Relaxed crystal structures

MnZn (Pm-3m), relaxed in PBE:
{"group": "Pm-3m", "cell": {"a": 3.022}, "sites": [["Mn", "1a", 0, 0, 0], ["Zn", "1b", 0.5, 0.5, 0.5]]}

MnZnSb (P4/nmm), relaxed in PBE:
{"group": "P4/nmm", "origin": 1, "cell": {"a": 4.112, "c": 6.267}, "sites": [["Mn", "2a", 0, 0, 0], ["Zn", "2c", 0, 0.5, 0.7296], ["Sb", "2c", 0, 0.5, 0.2909]]}

MnCuZn (Imma), relaxed in PBE:
{"group": "Imma", "cell": {"a": 4.9, "b": 4.871, "c": 6.848}, "sites": [["Mn", "4e", 0, 0.25, 0.1285], ["Cu", "4b", 0, 0, 0.5], ["Zn", "4d", 0.25, 0.25, 0.75]]}

MnPt3Zn2 (P4/mmm), relaxed in PBE:
{"group": "P4/mmm", "cell": {"a": 2.858, "c": 10.74}, "sites": [["Mn", "1a", 0, 0, 0], ["Pt", "2h", 0.5, 0.5, 0.1678], ["Zn", "2g", 0, 0, 0.3346], ["Pt", "1d", 0.5, 0.5, 0.5]]}

CrPt3Zn2 (P4/mmm), relaxed in PBE:
{"group": "P4/mmm", "cell": {"a": 2.815, "c": 10.989}, "sites": [["Cr", "1a", 0, 0, 0], ["Pt", "2h", 0.5, 0.5, 0.1651], ["Zn", "2g", 0, 0, 0.335], ["Pt", "1d", 0.5, 0.5, 0.5]]}

CrPd3Zn2 (P4/mmm), relaxed in PBE:
{"group": "P4/mmm", "cell": {"a": 2.87, "c": 10.572}, "sites": [["Cr", "1a", 0, 0, 0], ["Pd", "2h", 0.5, 0.5, 0.1737], ["Zn", "2g", 0, 0, 0.3356], ["Pd", "1d", 0.5, 0.5, 0.5]]}

CrPt2AuZn2 (P4mm), relaxed in PBE:
{"group": "P4mm", "cell": {"a": 2.866, "c": 11.027}, "sites": [["Cr", "1a", 0, 0, 0], ["Pt", "1b", 0.5, 0.5, 0.1623], ["Zn", "1a", 0, 0, 0.3243], ["Pt", "1b", 0.5, 0.5, 0.4861], ["Zn", "1a", 0, 0, 0.6444], ["Au", "1b", 0.5, 0.5, 0.821]]}

CrPt4AuZn4 (P4mm), relaxed in PBE:
{"group": "P4mm", "cell": {"a": 2.875, "c": 18.031}, "sites": [["Cr", "1a", 0, 0, 0], ["Pt", "1b", 0.5, 0.5, 0.0988], ["Zn", "1a", 0, 0, 0.1976], ["Pt", "1b", 0.5, 0.5, 0.2952], ["Zn", "1a", 0, 0, 0.3928], ["Pt", "1b", 0.5, 0.5, 0.4907], ["Zn", "1a", 0, 0, 0.5884], ["Pt", "1b", 0.5, 0.5, 0.6872], ["Zn", "1a", 0, 0, 0.7835], ["Au", "1b", 0.5, 0.5, 0.8909]]}

CrPt2Zn2 (I4mm), relaxed in PBE:
{"group": "I4mm", "cell": {"a": 2.825, "c": 18.227}, "sites": [["Cr", "2a", 0, 0, 0], ["Pt", "2a", 0, 0, 0.5986], ["Zn", "2a", 0, 0, 0.1997], ["Pt", "2a", 0, 0, 0.7989], ["Zn", "2a", 0, 0, 0.3978]]}

MnZn2As2 (P-3m1), relaxed in PBE:
{"group": "P-3m1", "cell": {"a": 4.055, "c": 6.566}, "sites": [["Mn", "1a", 0, 0, 0], ["Zn", "2d", "1/3", "2/3", 0.6254], ["As", "2d", "1/3", "2/3", 0.2242]]}

CrPt4CuZn4 (P4mm), relaxed in PBE:
{"group": "P4mm", "cell": {"a": 2.86, "c": 17.492}, "sites": [["Cr", "1a", 0, 0, 0], ["Pt", "1b", 0.5, 0.5, 0.1016], ["Zn", "1a", 0, 0, 0.2048], ["Pt", "1b", 0.5, 0.5, 0.3061], ["Zn", "1a", 0, 0, 0.4076], ["Pt", "1b", 0.5, 0.5, 0.5092], ["Zn", "1a", 0, 0, 0.6106], ["Pt", "1b", 0.5, 0.5, 0.7127], ["Zn", "1a", 0, 0, 0.8129], ["Cu", "1b", 0.5, 0.5, 0.9036]]}
